Relaxed structures from a DFT study of the hcp Ru(0001) / B20 RhSi(001) junction

They can include metastable forms and reference structures, such as a clean host or a free molecule. Learned potentials proposed many of the starting structures, and made any amorphous part.

The stack (Rh40Ru70Si40), relaxed in r2SCAN under constraints:
150
Lattice="4.6833 0 0 0 18.8305 0 0 0 35" pbc="T T F"
Ru 1.56 0 6.5
Ru 3.902 1.345 6.5
Ru 1.56 2.69 6.5
Ru 3.902 4.035 6.5
Ru 1.56 5.38 6.5
Ru 3.902 6.725 6.5
Ru 1.56 8.07 6.5
Ru 3.902 9.415 6.5
Ru 1.56 10.76 6.5
Ru 3.902 12.105 6.5
Ru 1.56 13.45 6.5
Ru 3.902 14.795 6.5
Ru 1.56 16.14 6.5
Ru 3.902 17.485 6.5
Ru 0.001 0 8.634
Ru 2.343 1.345 8.634
Ru 0.001 2.69 8.634
Ru 2.343 4.035 8.634
Ru 0.001 5.38 8.634
Ru 2.343 6.725 8.634
Ru 0.001 8.07 8.634
Ru 2.343 9.415 8.634
Ru 0.001 10.76 8.634
Ru 2.343 12.105 8.634
Ru 0.001 13.45 8.634
Ru 2.343 14.795 8.634
Ru 0.001 16.14 8.634
Ru 2.343 17.485 8.634
Ru 3.908 1.347 10.762
Ru 1.55 2.693 10.765
Ru 3.902 4.046 10.761
Ru 1.559 5.374 10.772
Ru 3.904 6.721 10.764
Ru 1.55 8.072 10.752
Ru 3.903 9.421 10.764
Ru 1.557 10.771 10.775
Ru 3.899 12.099 10.759
Ru 1.547 13.45 10.761
Ru 3.905 14.797 10.755
Ru 1.547 16.154 10.775
Ru 3.902 17.492 10.754
Ru 1.548 18.824 10.777
Ru 4.663 0.006 12.942
Ru 2.349 1.343 12.867
Ru 4.681 2.721 12.917
Ru 2.357 4.014 12.913
Ru 4.676 5.395 12.925
Ru 2.351 6.728 12.903
Ru 4.664 8.071 12.861
Ru 2.352 9.416 12.898
Ru 4.669 10.753 12.926
Ru 2.346 12.131 12.913
Ru 4.677 13.423 12.916
Ru 2.335 14.794 12.85
Ru 4.656 16.153 12.925
Ru 2.35 17.491 12.915
Ru 1.531 8.075 14.932
Ru 3.892 14.758 14.947
Ru 1.572 0.027 15.001
Ru 3.898 1.408 14.997
Ru 1.534 2.626 15.007
Ru 1.652 5.376 14.98
Ru 3.896 9.379 15.041
Ru 1.629 10.756 14.979
Ru 1.524 13.522 15.027
Ru 1.55 16.108 14.975
Ru 3.935 4.07 15.062
Ru 3.896 6.781 15.069
Ru 3.911 12.08 15.063
Ru 3.907 17.487 15.081
Si 1.989 17.426 16.932
Si 0.284 0.641 16.994
Si 2.423 3.451 16.991
Si 0.564 5.778 16.963
Si 2.482 7.982 17.015
Si 0.485 10.549 16.978
Si 2.3 12.523 16.99
Si 0.293 15.36 16.997
Rh 2.614 14.915 17.335
Rh 2.605 1.076 17.459
Rh 2.988 5.632 17.527
Rh 2.929 10.334 17.519
Rh 0.065 3.037 17.697
Rh 0.055 8.07 17.706
Rh 4.606 12.911 17.739
Rh 4.202 17.428 17.958
Rh 0.698 5.525 19.329
Rh 0.72 10.273 19.367
Rh 0.715 14.994 19.414
Rh 0.629 0.796 19.45
Si 3.052 14.065 19.504
Si 3.012 4.579 19.583
Si 3.036 9.299 19.576
Si 2.903 18.739 19.576
Si 0.705 3.18 20.071
Si 0.756 7.911 20.089
Si 0.765 12.647 20.097
Si 0.71 17.305 20.222
Rh 2.983 2.293 20.313
Rh 3.035 6.992 20.321
Rh 3.042 11.737 20.316
Rh 3.003 16.423 20.414
Rh 4.038 4.664 21.727
Rh 4.037 9.378 21.733
Rh 4.018 14.069 21.745
Si 1.596 0.87 21.777
Si 1.637 5.571 21.758
Si 1.647 10.29 21.751
Si 1.62 14.967 21.768
Rh 3.966 18.816 21.768
Si 3.969 2.348 22.599
Rh 1.654 3.257 22.639
Si 3.985 7.053 22.6
Rh 1.66 7.957 22.626
Si 3.975 11.76 22.597
Rh 1.653 12.655 22.637
Si 3.963 16.471 22.63
Rh 1.617 17.385 22.659
Rh 0.758 0.883 24.066
Si 3.123 4.699 24.092
Rh 0.758 5.59 24.066
Si 3.123 9.407 24.092
Rh 0.758 10.298 24.066
Si 3.123 14.114 24.092
Rh 0.758 15.005 24.066
Si 3.123 18.822 24.092
Rh 3.1 2.317 24.978
Si 0.782 3.208 24.952
Rh 3.1 7.025 24.978
Si 0.782 7.916 24.952
Rh 3.1 11.732 24.978
Si 0.782 12.623 24.952
Rh 3.1 16.44 24.978
Si 0.782 17.331 24.952
Si 1.645 0.854 26.427
Rh 4.01 4.671 26.401
Si 1.645 5.562 26.427
Rh 4.01 9.378 26.401
Si 1.645 10.269 26.427
Rh 4.01 14.086 26.401
Si 1.645 14.977 26.427
Rh 4.01 18.794 26.401
Si 3.987 2.345 27.287
Rh 1.669 3.236 27.313
Si 3.987 7.053 27.287
Rh 1.669 7.944 27.313
Si 3.987 11.761 27.287
Rh 1.669 12.652 27.313
Si 3.987 16.468 27.287
Rh 1.669 17.359 27.313

The stack (Rh40Ru70Si40), relaxed in r2SCAN under constraints:
150
Lattice="4.6833 0 0 0 18.8305 0 0 0 35" pbc="T T F"
Ru 1.56 0 6.5
Ru 3.902 1.345 6.5
Ru 1.56 2.69 6.5
Ru 3.902 4.035 6.5
Ru 1.56 5.38 6.5
Ru 3.902 6.725 6.5
Ru 1.56 8.07 6.5
Ru 3.902 9.415 6.5
Ru 1.56 10.76 6.5
Ru 3.902 12.105 6.5
Ru 1.56 13.45 6.5
Ru 3.902 14.795 6.5
Ru 1.56 16.14 6.5
Ru 3.902 17.485 6.5
Ru 0.001 0 8.634
Ru 2.343 1.345 8.634
Ru 0.001 2.69 8.634
Ru 2.343 4.035 8.634
Ru 0.001 5.38 8.634
Ru 2.343 6.725 8.634
Ru 0.001 8.07 8.634
Ru 2.343 9.415 8.634
Ru 0.001 10.76 8.634
Ru 2.343 12.105 8.634
Ru 0.001 13.45 8.634
Ru 2.343 14.795 8.634
Ru 0.001 16.14 8.634
Ru 2.343 17.485 8.634
Ru 1.563 0.006 10.763
Ru 3.9 1.356 10.775
Ru 1.558 2.684 10.758
Ru 3.89 4.035 10.761
Ru 1.564 5.381 10.754
Ru 3.89 6.738 10.774
Ru 1.56 8.077 10.752
Ru 3.89 9.409 10.776
Ru 1.567 10.763 10.761
Ru 3.893 12.108 10.765
Ru 1.561 13.461 10.761
Ru 3.901 14.789 10.772
Ru 1.564 16.136 10.764
Ru 3.893 17.487 10.752
Ru 0.013 0 12.898
Ru 2.33 1.338 12.926
Ru 0.007 2.718 12.913
Ru 2.337 4.007 12.916
Ru 4.678 5.379 12.852
Ru 2.317 6.738 12.922
Ru 0.009 8.075 12.912
Ru 2.324 9.421 12.939
Ru 0.008 10.758 12.866
Ru 2.341 12.137 12.918
Ru 0.018 13.428 12.914
Ru 2.337 14.809 12.925
Ru 0.012 16.144 12.903
Ru 2.325 17.486 12.86
Ru 1.555 5.345 14.943
Ru 3.876 17.49 14.932
Ru 3.974 1.34 14.977
Ru 3.868 4.107 15.033
Ru 3.894 6.693 14.975
Ru 3.916 9.441 14.999
Ru 1.56 10.82 14.991
Ru 3.878 12.039 15.01
Ru 3.996 14.791 14.979
Ru 1.557 18.794 15.036
Ru 1.572 2.663 15.064
Ru 1.567 8.072 15.075
Ru 1.594 13.484 15.064
Ru 1.556 16.195 15.068
Si 4.351 8.011 16.929
Si 2.84 1.121 16.978
Si 4.646 3.111 16.996
Si 2.654 5.925 16.995
Si 2.638 10.067 16.993
Si 0.074 12.864 16.995
Si 2.909 15.192 16.962
Si 0.136 17.399 17.02
Rh 0.294 5.506 17.333
Rh 0.281 10.485 17.45
Rh 0.6 0.924 17.512
Rh 0.651 15.046 17.52
Rh 2.274 3.491 17.741
Rh 2.398 12.46 17.718
Rh 2.394 17.482 17.715
Rh 1.889 8.009 17.949
Rh 3.062 14.93 19.328
Rh 3.087 0.847 19.367
Rh 3.082 5.573 19.412
Rh 2.999 10.205 19.447
Si 0.736 4.645 19.498
Si 0.59 9.318 19.568
Si 0.703 13.984 19.571
Si 0.726 18.705 19.564
Si 3.131 3.224 20.094
Si 3.075 12.588 20.08
Si 3.123 17.317 20.088
Si 3.079 7.884 20.215
Rh 0.725 2.317 20.308
Rh 0.669 11.702 20.31
Rh 0.717 16.4 20.315
Rh 0.688 7.003 20.407
Si 4.015 0.867 21.743
Rh 1.701 4.648 21.74
Rh 1.719 14.075 21.723
Rh 1.718 18.787 21.728
Si 3.988 5.544 21.762
Rh 1.65 9.393 21.762
Si 3.964 10.277 21.77
Si 4.003 14.978 21.75
Si 1.658 2.338 22.589
Rh 4.019 3.231 22.629
Si 1.647 7.049 22.623
Si 1.652 11.756 22.593
Rh 4.019 12.664 22.63
Si 1.668 16.462 22.593
Rh 4.026 17.365 22.618
Rh 3.985 7.961 22.652
Rh 3.125 0.875 24.059
Si 0.806 4.692 24.085
Rh 3.125 5.583 24.059
Si 0.806 9.4 24.085
Rh 3.125 10.291 24.059
Si 0.806 14.107 24.085
Rh 3.125 14.998 24.059
Si 0.806 18.815 24.085
Si 3.148 3.201 24.945
Si 3.148 7.908 24.945
Si 3.148 12.616 24.945
Si 3.148 17.324 24.945
Rh 0.783 2.31 24.971
Rh 0.783 7.017 24.971
Rh 0.783 11.725 24.971
Rh 0.783 16.433 24.971
Si 4.012 0.847 26.42
Rh 1.693 4.664 26.394
Si 4.012 5.555 26.42
Rh 1.693 9.371 26.394
Si 4.012 10.262 26.42
Rh 1.693 14.079 26.394
Si 4.012 14.97 26.42
Rh 1.693 18.787 26.394
Si 1.67 2.338 27.28
Rh 4.035 3.229 27.306
Si 1.67 7.046 27.28
Rh 4.035 7.937 27.306
Si 1.67 11.753 27.28
Rh 4.035 12.644 27.306
Si 1.67 16.461 27.28
Rh 4.035 17.352 27.306

The stack (Rh40Ru70Si40), relaxed in r2SCAN under constraints:
150
Lattice="4.6833 0 0 0 18.8305 0 0 0 35" pbc="T T F"
Ru 1.56 0 6.5
Ru 3.902 1.345 6.5
Ru 1.56 2.69 6.5
Ru 3.902 4.035 6.5
Ru 1.56 5.38 6.5
Ru 3.902 6.725 6.5
Ru 1.56 8.07 6.5
Ru 3.902 9.415 6.5
Ru 1.56 10.76 6.5
Ru 3.902 12.105 6.5
Ru 1.56 13.45 6.5
Ru 3.902 14.795 6.5
Ru 1.56 16.14 6.5
Ru 3.902 17.485 6.5
Ru 0.001 0 8.634
Ru 2.343 1.345 8.634
Ru 0.001 2.69 8.634
Ru 2.343 4.035 8.634
Ru 0.001 5.38 8.634
Ru 2.343 6.725 8.634
Ru 0.001 8.07 8.634
Ru 2.343 9.415 8.634
Ru 0.001 10.76 8.634
Ru 2.343 12.105 8.634
Ru 0.001 13.45 8.634
Ru 2.343 14.795 8.634
Ru 0.001 16.14 8.634
Ru 2.343 17.485 8.634
Ru 1.564 0.001 10.756
Ru 3.891 1.348 10.762
Ru 1.559 2.699 10.76
Ru 3.902 4.028 10.774
Ru 1.564 5.376 10.763
Ru 3.893 6.725 10.751
Ru 1.564 8.077 10.763
Ru 3.902 9.426 10.773
Ru 1.561 10.753 10.76
Ru 3.893 12.106 10.766
Ru 1.566 13.451 10.76
Ru 3.891 14.806 10.778
Ru 1.559 16.139 10.756
Ru 3.89 17.475 10.775
Ru 4.679 0.004 12.853
Ru 2.338 1.375 12.916
Ru 0.009 2.667 12.912
Ru 2.333 4.045 12.926
Ru 0.015 5.386 12.896
Ru 2.329 6.727 12.858
Ru 0.013 8.069 12.897
Ru 2.338 9.405 12.925
Ru 0.014 10.783 12.913
Ru 2.34 12.079 12.922
Ru 0.002 13.453 12.862
Ru 2.323 14.798 12.941
Ru 0.008 16.137 12.918
Ru 2.315 17.48 12.925
Ru 3.884 6.726 14.927
Ru 1.548 0.046 14.955
Ru 3.868 1.274 15.028
Ru 3.986 4.042 14.973
Ru 1.57 5.421 15.045
Ru 3.995 9.415 14.978
Ru 3.879 12.168 15.015
Ru 1.555 13.397 14.979
Ru 3.91 14.766 15.007
Ru 3.892 17.51 14.968
Ru 1.575 2.72 15.067
Ru 1.564 8.021 15.067
Ru 1.587 10.734 15.059
Ru 1.565 16.144 15.087
Si 4.287 16.177 16.946
Si 4.651 2.24 17.011
Si 2.854 4.256 16.967
Si 0.165 6.734 17.008
Si 2.847 9.15 16.955
Si 0.009 11.264 17.005
Si 2.621 14.096 17.002
Si 2.594 18.203 16.996
Rh 0.23 18.685 17.339
Rh 0.255 13.637 17.418
Rh 0.622 4.415 17.526
Rh 0.595 9.073 17.543
Rh 2.282 1.822 17.696
Rh 2.438 6.758 17.674
Rh 2.352 11.657 17.724
Rh 1.818 16.132 17.962
Rh 3.004 4.486 19.353
Rh 2.976 9.216 19.351
Rh 2.913 13.919 19.44
Rh 2.967 18.563 19.41
Si 0.681 0.674 19.498
Si 0.539 14.798 19.535
Si 0.728 5.434 19.586
Si 0.713 10.153 19.581
Si 2.953 2.13 20.094
Si 2.961 6.87 20.099
Si 2.92 11.586 20.131
Si 2.906 16.285 20.249
Rh 0.645 3.013 20.302
Rh 0.636 7.742 20.313
Rh 0.589 12.438 20.314
Rh 0.593 17.186 20.407
Rh 4.363 0.704 21.729
Si 2.063 4.472 21.746
Rh 4.356 5.391 21.719
Rh 4.336 10.1 21.72
Si 2.065 18.625 21.75
Si 2.049 9.188 21.757
Si 2.026 13.913 21.756
Rh 4.352 14.79 21.762
Rh 2.048 2.117 22.616
Si 4.409 3.008 22.582
Rh 2.04 6.812 22.613
Si 4.393 7.712 22.59
Rh 2.023 11.521 22.617
Si 4.38 12.416 22.604
Rh 2.035 16.222 22.641
Si 4.381 17.127 22.627
Si 0.556 0.651 24.077
Rh 2.921 4.468 24.051
Si 0.556 5.359 24.077
Rh 2.921 9.175 24.051
Si 0.556 10.066 24.077
Rh 2.921 13.883 24.051
Si 0.556 14.774 24.077
Rh 2.921 18.591 24.051
Si 2.898 2.142 24.937
Si 2.898 6.85 24.937
Si 2.898 11.558 24.937
Si 2.898 16.265 24.937
Rh 0.579 3.033 24.964
Rh 0.579 7.741 24.964
Rh 0.579 12.449 24.964
Rh 0.579 17.156 24.964
Rh 4.352 0.68 26.386
Si 2.034 4.496 26.412
Rh 4.352 5.387 26.386
Si 2.034 9.204 26.412
Rh 4.352 10.095 26.386
Si 2.034 13.911 26.412
Rh 4.352 14.802 26.386
Si 2.034 18.619 26.412
Rh 2.011 2.114 27.299
Si 4.376 3.005 27.272
Rh 2.011 6.822 27.299
Si 4.376 7.713 27.272
Rh 2.011 11.529 27.299
Si 4.376 12.42 27.272
Rh 2.011 16.237 27.299
Si 4.376 17.128 27.272

The stack (Rh40Ru70Si40), relaxed in r2SCAN under constraints:
150
Lattice="4.6833 0 0 0 18.8305 0 0 0 35" pbc="T T F"
Ru 1.56 0 6.5
Ru 3.902 1.345 6.5
Ru 1.56 2.69 6.5
Ru 3.902 4.035 6.5
Ru 1.56 5.38 6.5
Ru 3.902 6.725 6.5
Ru 1.56 8.07 6.5
Ru 3.902 9.415 6.5
Ru 1.56 10.76 6.5
Ru 3.902 12.105 6.5
Ru 1.56 13.45 6.5
Ru 3.902 14.795 6.5
Ru 1.56 16.14 6.5
Ru 3.902 17.485 6.5
Ru 0.001 0 8.634
Ru 2.343 1.345 8.634
Ru 0.001 2.69 8.634
Ru 2.343 4.035 8.634
Ru 0.001 5.38 8.634
Ru 2.343 6.725 8.634
Ru 0.001 8.07 8.634
Ru 2.343 9.415 8.634
Ru 0.001 10.76 8.634
Ru 2.343 12.105 8.634
Ru 0.001 13.45 8.634
Ru 2.343 14.795 8.634
Ru 0.001 16.14 8.634
Ru 2.343 17.485 8.634
Ru 1.56 0.007 10.767
Ru 3.906 1.345 10.771
Ru 1.565 2.696 10.758
Ru 3.899 4.038 10.763
Ru 1.558 5.382 10.779
Ru 3.907 6.727 10.765
Ru 1.559 8.072 10.756
Ru 3.9 9.414 10.77
Ru 1.554 10.757 10.757
Ru 3.902 12.109 10.763
Ru 1.551 13.455 10.764
Ru 3.894 14.794 10.767
Ru 1.557 16.141 10.759
Ru 3.902 17.486 10.767
Ru 2.336 1.358 12.913
Ru 0.011 2.702 12.895
Ru 2.363 4.052 12.905
Ru 0.004 5.358 12.915
Ru 2.322 6.729 12.911
Ru 0.01 8.098 12.9
Ru 2.367 9.403 12.897
Ru 4.659 10.742 12.903
Ru 2.33 12.103 12.882
Ru 4.668 13.455 12.908
Ru 2.337 14.787 12.906
Ru 4.672 16.124 12.897
Ru 2.351 17.496 12.89
Ru 0.004 18.814 12.909
Ru 3.904 6.714 14.897
Ru 1.584 10.756 14.916
Ru 3.857 12.125 14.932
Ru 1.582 16.167 14.921
Ru 3.912 1.33 14.954
Ru 1.595 2.728 14.975
Ru 1.592 8.072 14.982
Ru 3.883 17.49 15.001
Ru 3.919 4.002 15.064
Ru 1.526 13.393 15.056
Ru 3.899 14.816 15.075
Ru 1.612 18.819 15.058
Ru 1.56 5.363 15.184
Ru 3.928 9.416 15.267
Si 2.509 1.501 17.011
Si 2.704 6.354 17.037
Si 2.787 10.846 17.039
Si 0.119 18.796 17.046
Rh 0.392 7.197 17.138
Rh 0.466 11.646 17.147
Si 2.604 15.556 17.074
Rh 0.225 2.378 17.179
Si 0.348 14.012 17.197
Rh 0.28 16.366 17.186
Si 0.217 4.783 17.303
Rh 2.498 3.906 17.718
Rh 2.706 13.241 17.822
Rh 2.54 17.961 17.777
Si 0.401 9.42 17.882
Rh 2.692 8.569 17.977
Rh 3.46 1.459 19.297
Rh 3.596 6.096 19.298
Si 1.179 2.349 19.36
Si 1.259 7.008 19.385
Rh 3.614 10.911 19.381
Si 1.297 11.833 19.419
Rh 3.505 15.606 19.362
Si 1.198 16.512 19.392
Si 3.521 3.815 20.092
Si 3.519 17.989 20.108
Si 3.585 8.562 20.222
Si 3.569 13.303 20.155
Rh 1.225 0.048 20.279
Rh 1.26 4.718 20.262
Rh 1.266 9.47 20.289
Rh 1.249 14.181 20.289
Rh 0.27 2.385 21.645
Rh 0.317 7.074 21.649
Si 2.65 1.49 21.68
Si 2.69 6.171 21.675
Si 2.697 10.929 21.697
Rh 0.33 11.826 21.683
Si 2.663 15.638 21.691
Rh 0.292 16.53 21.67
Si 0.324 0.004 22.53
Si 0.329 4.689 22.524
Si 0.343 9.412 22.546
Si 0.343 14.14 22.537
Rh 2.651 3.797 22.571
Rh 2.669 8.504 22.565
Rh 2.672 13.237 22.579
Rh 2.652 17.937 22.579
Rh 3.549 1.46 23.988
Si 1.184 2.351 24.015
Rh 3.549 6.168 23.988
Si 1.184 7.059 24.015
Rh 3.549 10.875 23.988
Si 1.184 11.766 24.015
Rh 3.549 15.583 23.988
Si 1.184 16.474 24.015
Rh 1.208 0.026 24.901
Si 3.526 3.842 24.874
Rh 1.208 4.733 24.901
Si 3.526 8.55 24.874
Rh 1.208 9.441 24.901
Si 3.526 13.257 24.874
Rh 1.208 14.148 24.901
Si 3.526 17.965 24.874
Si 2.662 1.488 26.35
Rh 0.297 2.379 26.323
Si 2.662 6.196 26.35
Rh 0.297 7.087 26.323
Si 2.662 10.904 26.35
Rh 0.297 11.795 26.323
Si 2.662 15.611 26.35
Rh 0.297 16.502 26.323
Rh 2.639 3.814 27.236
Si 0.321 4.705 27.209
Rh 2.639 8.521 27.236
Si 0.321 9.412 27.209
Rh 2.639 13.229 27.236
Si 0.321 14.12 27.209
Rh 2.639 17.937 27.236
Si 0.321 18.828 27.209

The stack (Rh39Ru70Si39), relaxed in r2SCAN under constraints:
148
Lattice="4.6833 0 0 0 18.8305 0 0 0 35" pbc="T T F"
Ru 1.56 0 6.5
Ru 3.902 1.345 6.5
Ru 1.56 2.69 6.5
Ru 3.902 4.035 6.5
Ru 1.56 5.38 6.5
Ru 3.902 6.725 6.5
Ru 1.56 8.07 6.5
Ru 3.902 9.415 6.5
Ru 1.56 10.76 6.5
Ru 3.902 12.105 6.5
Ru 1.56 13.45 6.5
Ru 3.902 14.795 6.5
Ru 1.56 16.14 6.5
Ru 3.902 17.485 6.5
Ru 0.001 0 8.634
Ru 2.343 1.345 8.634
Ru 0.001 2.69 8.634
Ru 2.343 4.035 8.634
Ru 0.001 5.38 8.634
Ru 2.343 6.725 8.634
Ru 0.001 8.07 8.634
Ru 2.343 9.415 8.634
Ru 0.001 10.76 8.634
Ru 2.343 12.105 8.634
Ru 0.001 13.45 8.634
Ru 2.343 14.795 8.634
Ru 0.001 16.14 8.634
Ru 2.343 17.485 8.634
Ru 3.899 17.488 10.744
Ru 1.56 0.005 10.754
Ru 3.904 1.352 10.76
Ru 1.565 2.684 10.76
Ru 3.907 4.039 10.755
Ru 1.565 5.392 10.764
Ru 3.907 6.74 10.774
Ru 1.561 8.074 10.79
Ru 3.903 9.413 10.788
Ru 1.555 10.745 10.774
Ru 3.9 12.093 10.766
Ru 1.557 13.441 10.757
Ru 3.9 14.796 10.753
Ru 1.557 16.133 10.754
Ru 0.008 0.01 12.869
Ru 2.35 1.33 12.908
Ru 0.007 2.694 12.902
Ru 2.352 4.016 12.868
Ru 0.012 5.392 12.877
Ru 2.349 9.403 12.937
Ru 2.323 12.09 12.89
Ru 4.67 13.457 12.868
Ru 2.327 14.789 12.883
Ru 4.669 16.158 12.883
Ru 2.337 17.481 12.86
Ru 2.357 6.727 12.954
Ru 0.016 8.086 12.969
Ru 0 10.766 12.957
Ru 1.555 16.139 14.947
Ru 3.952 1.326 15.022
Ru 1.588 2.658 14.982
Ru 3.908 4.044 14.987
Ru 1.567 5.29 14.986
Ru 3.964 6.692 15.044
Ru 3.838 12.195 14.997
Ru 1.502 13.443 14.953
Ru 3.918 14.805 14.978
Ru 3.869 17.535 14.98
Ru 1.543 18.774 15.009
Ru 1.613 8.058 15.141
Ru 3.895 9.436 15.127
Ru 1.586 10.757 15.063
Si 2.46 6.383 16.929
Si 4.577 11.105 16.932
Si 2.423 14.692 16.9
Si 0.02 16.462 16.936
Si 2.465 1.1 16.96
Si 0.084 2.866 16.968
Si 0.098 8.19 17.051
Rh 2.114 12.241 17.225
Rh 2.275 17.303 17.211
Rh 2.39 3.824 17.256
Rh 0.073 5.33 17.331
Rh 0.047 0.147 17.476
Rh 2.412 9.373 17.498
Rh 0.038 14.078 17.616
Rh 3.617 7.161 18.929
Rh 3.626 2.137 19.004
Si 1.376 10.72 19.137
Rh 3.792 11.499 19.13
Si 1.395 15.454 19.139
Si 1.274 1.318 19.18
Si 1.284 6.128 19.163
Rh 3.761 16.217 19.158
Si 3.597 4.58 19.468
Si 3.726 18.608 19.815
Rh 1.199 3.688 19.9
Si 3.687 9.29 19.92
Si 3.748 13.873 19.903
Rh 1.288 8.383 20.031
Rh 1.412 13.018 19.983
Rh 1.367 17.765 19.975
Rh 2.339 5.955 21.302
Rh 2.268 1.32 21.383
Si 4.572 2.222 21.396
Si 4.584 6.887 21.395
Rh 2.287 10.716 21.443
Si 4.638 11.588 21.445
Rh 2.274 15.409 21.43
Si 4.625 16.292 21.436
Si 2.24 3.692 22.215
Rh 4.641 4.606 22.311
Si 2.254 8.379 22.269
Rh 4.606 9.271 22.314
Si 2.265 13.093 22.273
Rh 4.623 13.962 22.285
Si 2.255 17.812 22.26
Rh 4.615 18.705 22.269
Si 1.402 1.32 23.74
Rh 3.721 2.211 23.713
Si 1.402 6.028 23.74
Rh 3.721 6.919 23.713
Si 1.402 10.735 23.74
Rh 3.721 11.626 23.713
Si 1.402 15.443 23.74
Rh 3.721 16.334 23.713
Rh 1.379 3.646 24.626
Si 3.744 4.537 24.599
Rh 1.379 8.353 24.626
Si 3.744 9.244 24.599
Rh 1.379 13.061 24.626
Si 3.744 13.952 24.599
Rh 1.379 17.768 24.626
Si 3.744 18.659 24.599
Rh 2.289 1.292 26.048
Rh 2.289 5.999 26.048
Rh 2.289 10.707 26.048
Rh 2.289 15.415 26.048
Si 4.608 2.183 26.075
Si 4.608 6.89 26.075
Si 4.608 11.598 26.075
Si 4.608 16.306 26.075
Si 2.266 3.674 26.934
Si 2.266 8.382 26.934
Si 2.266 13.089 26.934
Si 2.266 17.797 26.934
Rh 4.631 4.565 26.961
Rh 4.631 9.273 26.961
Rh 4.631 13.98 26.961
Rh 4.631 18.688 26.961

The stack (Rh39Ru70Si39), relaxed in r2SCAN under constraints:
148
Lattice="4.6833 0 0 0 18.8305 0 0 0 35" pbc="T T F"
Ru 1.56 0 6.5
Ru 3.902 1.345 6.5
Ru 1.56 2.69 6.5
Ru 3.902 4.035 6.5
Ru 1.56 5.38 6.5
Ru 3.902 6.725 6.5
Ru 1.56 8.07 6.5
Ru 3.902 9.415 6.5
Ru 1.56 10.76 6.5
Ru 3.902 12.105 6.5
Ru 1.56 13.45 6.5
Ru 3.902 14.795 6.5
Ru 1.56 16.14 6.5
Ru 3.902 17.485 6.5
Ru 0.001 0 8.634
Ru 2.343 1.345 8.634
Ru 0.001 2.69 8.634
Ru 2.343 4.035 8.634
Ru 0.001 5.38 8.634
Ru 2.343 6.725 8.634
Ru 0.001 8.07 8.634
Ru 2.343 9.415 8.634
Ru 0.001 10.76 8.634
Ru 2.343 12.105 8.634
Ru 0.001 13.45 8.634
Ru 2.343 14.795 8.634
Ru 0.001 16.14 8.634
Ru 2.343 17.485 8.634
Ru 3.897 4.04 10.744
Ru 3.903 6.726 10.748
Ru 3.898 1.338 10.756
Ru 1.56 2.697 10.758
Ru 1.556 5.382 10.776
Ru 1.56 8.075 10.774
Ru 3.902 9.422 10.752
Ru 1.558 10.762 10.766
Ru 3.902 12.115 10.761
Ru 1.56 13.464 10.772
Ru 3.895 14.81 10.765
Ru 1.562 16.141 10.791
Ru 3.894 17.474 10.766
Ru 1.557 18.819 10.764
Ru 2.33 1.335 12.861
Ru 4.669 2.689 12.881
Ru 2.341 4.052 12.898
Ru 0.014 5.365 12.898
Ru 2.333 6.716 12.901
Ru 0.002 8.082 12.891
Ru 2.344 9.421 12.901
Ru 0.001 10.776 12.902
Ru 2.34 12.115 12.874
Ru 0.004 13.491 12.894
Ru 4.682 16.148 12.931
Ru 0.006 18.795 12.881
Ru 2.341 14.812 12.973
Ru 2.342 17.478 12.97
Ru 3.906 1.286 14.944
Ru 1.547 2.673 14.93
Ru 3.927 6.729 14.905
Ru 1.524 0.017 15.021
Ru 3.943 4.02 14.994
Ru 1.557 8.046 15.032
Ru 3.953 9.433 15
Ru 1.594 10.801 14.995
Ru 3.907 12.177 14.96
Ru 1.538 13.422 15.034
Ru 3.934 14.823 15.026
Ru 3.927 17.48 15.045
Ru 1.557 16.163 15.139
Ru 1.557 5.401 15.214
Si 2.393 3.885 16.916
Si 0.549 6.796 16.94
Si 2.413 9.456 16.9
Si 0.094 2.241 16.957
Si 0.207 11.353 16.953
Si 2.319 14.634 16.971
Rh 2.427 1.433 17.13
Si 2.358 17.681 17.063
Rh 2.897 7.044 17.318
Rh 2.542 12.007 17.281
Rh 4.674 13.808 17.557
Rh 4.643 18.632 17.565
Rh 4.578 4.553 17.716
Rh 0.065 9.114 17.8
Rh 1.252 16.132 18.755
Si 3.505 15.227 19.135
Si 3.309 1.101 19.293
Rh 0.915 2.016 19.257
Rh 0.913 6.706 19.309
Si 3.283 10.571 19.266
Rh 0.921 11.416 19.296
Si 3.203 5.809 19.36
Si 1.064 13.843 19.788
Si 1.038 18.444 19.797
Si 0.975 4.357 19.998
Rh 3.358 17.553 20.019
Si 1.001 9.083 20.055
Rh 3.258 12.912 20.103
Rh 3.272 3.466 20.164
Rh 3.264 8.218 20.165
Rh 4.412 15.25 21.393
Rh 4.261 1.101 21.542
Si 1.974 16.158 21.47
Si 1.89 1.997 21.559
Rh 4.232 5.854 21.571
Si 1.886 6.742 21.581
Rh 4.239 10.583 21.56
Si 1.898 11.478 21.578
Si 4.273 17.619 22.331
Si 4.226 3.508 22.396
Rh 1.892 4.414 22.432
Si 4.227 8.246 22.404
Rh 1.894 9.148 22.436
Si 4.274 12.974 22.359
Rh 1.981 13.899 22.427
Rh 1.937 18.502 22.4
Rh 1.027 2.06 23.845
Rh 1.027 6.768 23.845
Rh 1.027 11.476 23.845
Rh 1.027 16.183 23.845
Si 3.392 1.17 23.871
Si 3.392 5.877 23.871
Si 3.392 10.585 23.871
Si 3.392 15.292 23.871
Si 1.051 4.386 24.731
Si 1.051 9.094 24.731
Si 1.051 13.801 24.731
Si 1.051 18.509 24.731
Rh 3.369 3.495 24.758
Rh 3.369 8.203 24.758
Rh 3.369 12.91 24.758
Rh 3.369 17.618 24.758
Rh 4.279 1.141 26.18
Si 1.914 2.032 26.206
Rh 4.279 5.849 26.18
Si 1.914 6.74 26.206
Rh 4.279 10.556 26.18
Si 1.914 11.447 26.206
Rh 4.279 15.264 26.18
Si 1.914 16.155 26.206
Si 4.256 3.523 27.066
Rh 1.938 4.414 27.092
Si 4.256 8.231 27.066
Rh 1.938 9.122 27.092
Si 4.256 12.939 27.066
Rh 1.938 13.83 27.092
Si 4.256 17.646 27.066
Rh 1.938 18.537 27.092
